Relaxed surfaces of LiBaN (P42/mmc)

Miller indices refer to the conventional cell with roughly a = 4.0 Å, c = 7.7 Å. A slab's termination, or an adsorbate's site, needn't be the most stable one. Unless it was free, the lattice is the bulk crystal's, which may come from another functional.

A (101) slab (16 Ba, 16 Li and 16 N atoms), relaxed in r2SCAN:
48
Lattice="4.0115 0 0 0 17.3266 0 0 0 30.0221" pbc="T T F"
Li 2.006 16.639 8.096
Ba 0 13.95 8.61
Ba 0 5.23 8.924
Li 2.006 2.624 9.568
Li 2.006 11.478 9.574
N 2.006 15.556 9.614
N 0 11.721 9.781
N 0 2.693 9.855
N 2.006 6.582 10.043
Ba 0 8.483 10.359
Ba 0 0.034 10.603
Li 2.006 14.506 11.322
Li 2.006 5.894 11.795
Ba 0 11.923 12.326
Ba 0 3.356 12.432
N 0 9.113 12.99
Li 2.006 9.085 12.977
N 2.006 13.736 13.145
N 0 0.703 13.241
Li 2.006 0.715 13.29
N 2.006 4.966 13.544
Ba 0 15.347 14.033
Ba 0 6.648 14.306
Li 2.006 12.762 14.85
Li 2.006 3.941 15.172
Ba 0 10.054 15.716
Ba 0 1.355 15.989
N 2.006 11.736 16.478
Li 2.006 15.988 16.732
N 0 15.999 16.781
N 2.006 2.966 16.877
N 0 7.59 17.032
Li 2.006 7.617 17.045
Ba 0 13.346 17.59
Ba 0 4.779 17.696
Li 2.006 10.809 18.227
Li 2.006 2.196 18.7
Ba 0 16.669 19.419
Ba 0 8.219 19.663
N 2.006 10.121 19.98
N 0 4.981 20.241
N 0 14.009 20.167
N 2.006 1.147 20.408
Li 2.006 5.224 20.449
Li 2.006 14.078 20.454
Ba 0 11.472 21.098
Ba 0 2.752 21.413
Li 2.006 0.064 21.926

A (101) slab (8 Ba, 8 Li and 8 N atoms), relaxed in r2SCAN with the first 10 atoms held:
24
Lattice="4.0115 0 0 0 8.6633 0 0 0 29.1332" pbc="T T F"
N 0 0.617 12.344
Li 2.006 0.617 12.344
N 2.006 4.948 12.344
Ba 0 6.65 13.233
Li 2.006 4.02 14.122
Ba 0 1.389 15.011
N 2.006 3.091 15.9
N 0 7.422 15.9
Li 2.006 7.422 15.9
Ba 0 4.792 16.789
Ba 0 5.428 7.939
Li 2.006 2.809 8.595
N 0 2.964 8.864
N 2.006 6.826 9.048
Ba 0 8.659 9.502
Li 2.006 5.881 10.67
Ba 0 3.295 11.42
Li 2.006 2.23 17.67
Ba 0 8.131 18.58
N 2.006 1.341 19.441
N 0 5.378 19.372
Li 2.006 5.538 19.64
Ba 0 3.003 20.404
Li 2.006 0.409 21.072

A (001) slab (8 Ba, 8 Li and 8 N atoms), relaxed in r2SCAN:
24
Lattice="4.0115 0 0 0 8.023 0 0 0 31.1571" pbc="T T F"
Li 2.006 2.173 7.445
N 2.006 2.174 9.25
Ba 0 0.456 9.865
Ba 0 3.894 9.864
Li 2.006 2.178 11.521
Li 2.006 6.185 11.625
N 0 6.187 11.663
N 0 2.177 11.951
Ba 0 0.142 13.657
Ba 0 4.207 13.658
Li 2.006 2.17 15.521
N 2.006 0.166 15.578
N 2.006 4.177 15.579
Li 2.006 6.181 15.636
Ba 0 0.195 17.499
Ba 0 4.153 17.5
N 0 6.188 19.206
N 0 2.175 19.494
Li 2.006 2.174 19.532
Li 2.006 6.189 19.636
Ba 0 4.468 21.293
Ba 0 7.906 21.294
N 2.006 6.186 21.907
Li 2.006 6.184 23.712

A (102) slab (20 Ba, 20 Li and 20 N atoms), relaxed in r2SCAN with the first 14 atoms held:
60
Lattice="8.023 0 0 0 11.1053 0 0 0 29.6683" pbc="T T F"
N 2.006 5.309 13.447
N 6.017 5.309 13.447
Ba 0 1.084 14.834
Ba 4.011 1.084 14.834
Li 2.006 3.86 14.834
Li 6.017 3.86 14.834
Ba 0 6.636 14.834
Ba 4.011 6.636 14.834
N 0 9.413 14.834
Li 2.006 9.413 14.834
N 4.011 9.413 14.834
Li 6.017 9.413 14.834
N 2.006 2.411 16.221
N 6.017 2.411 16.221
Ba 0.011 6.765 9.182
Ba 4 6.765 9.182
Li 6.017 4.169 9.325
Li 6.017 9.309 9.336
Ba 4.045 1.443 9.394
Ba 7.99 1.443 9.394
Li 2.006 4.168 9.358
Li 2.006 9.501 9.515
N 0.015 4.231 9.583
N 3.997 4.231 9.583
N 2.006 0.204 9.855
N 2.006 7.801 10.499
N 6.017 8.055 10.669
Li 2.006 1.009 11.667
Li 2.006 6.55 11.95
Li 6.017 6.666 12.037
Ba 0.069 9.556 11.972
Ba 3.942 9.556 11.972
N 4.121 1.213 12.132
N 7.913 1.213 12.132
Li 6.017 1.207 12.16
Ba 0.002 3.939 12.171
Ba 4.009 3.939 12.171
Ba 4.014 3.782 17.498
Ba 8.021 3.782 17.498
N 0.11 6.507 17.537
Li 2.006 6.513 17.509
N 3.902 6.507 17.537
Li 2.006 1.055 17.631
Li 6.017 1.171 17.719
Ba 4.081 9.269 17.697
Ba 7.954 9.269 17.697
Li 6.017 6.711 18.001
N 2.006 10.77 18.999
N 6.017 11.025 19.169
N 6.017 7.517 19.814
N 4.026 3.489 20.085
N 8.008 3.489 20.085
Li 6.017 9.325 20.153
Li 2.006 3.551 20.343
Li 6.017 3.553 20.31
Ba 0.033 6.277 20.274
Ba 3.978 6.277 20.274
Li 2.006 9.516 20.333
Ba 4.023 0.955 20.487
Ba 8.012 0.955 20.487

A (100) slab (16 Ba, 16 Li and 16 N atoms), relaxed in r2SCAN:
48
Lattice="4.0115 0 0 0 15.3571 0 0 0 31.846" pbc="T T F"
Ba 0 5.922 7.995
Ba 0 9.435 7.995
N 2.006 7.679 8.458
Li 2.006 3.963 9.74
Li 2.006 11.394 9.74
Li 2.006 0 9.846
N 0 4.173 9.912
N 0 11.184 9.912
Li 2.006 7.679 10.333
N 2.006 0 11.688
Ba 0 1.992 11.702
Ba 0 13.365 11.702
Ba 0 5.779 12.047
Ba 0 9.578 12.047
N 2.006 7.679 12.291
Li 2.006 0 13.71
N 0 3.689 13.886
Li 2.006 3.713 13.893
Li 2.006 11.644 13.893
N 0 11.668 13.886
Li 2.006 7.679 14.186
N 2.006 0 15.679
Ba 0 1.905 15.873
Ba 0 13.452 15.873
Ba 0 5.773 15.973
Ba 0 9.584 15.973
N 2.006 7.679 16.167
Li 2.006 0 17.66
N 0 3.989 17.96
Li 2.006 3.965 17.953
N 0 11.368 17.96
Li 2.006 11.392 17.953
Li 2.006 7.679 18.136
N 2.006 0 19.555
Ba 0 1.899 19.799
Ba 0 13.458 19.799
Ba 0 5.687 20.143
Ba 0 9.67 20.143
N 2.006 7.679 20.158
Li 2.006 0 21.513
N 0 3.505 21.934
N 0 11.852 21.934
Li 2.006 7.679 22
Li 2.006 3.716 22.106
Li 2.006 11.642 22.106
N 2.006 0 23.388
Ba 0 1.757 23.851
Ba 0 13.6 23.851
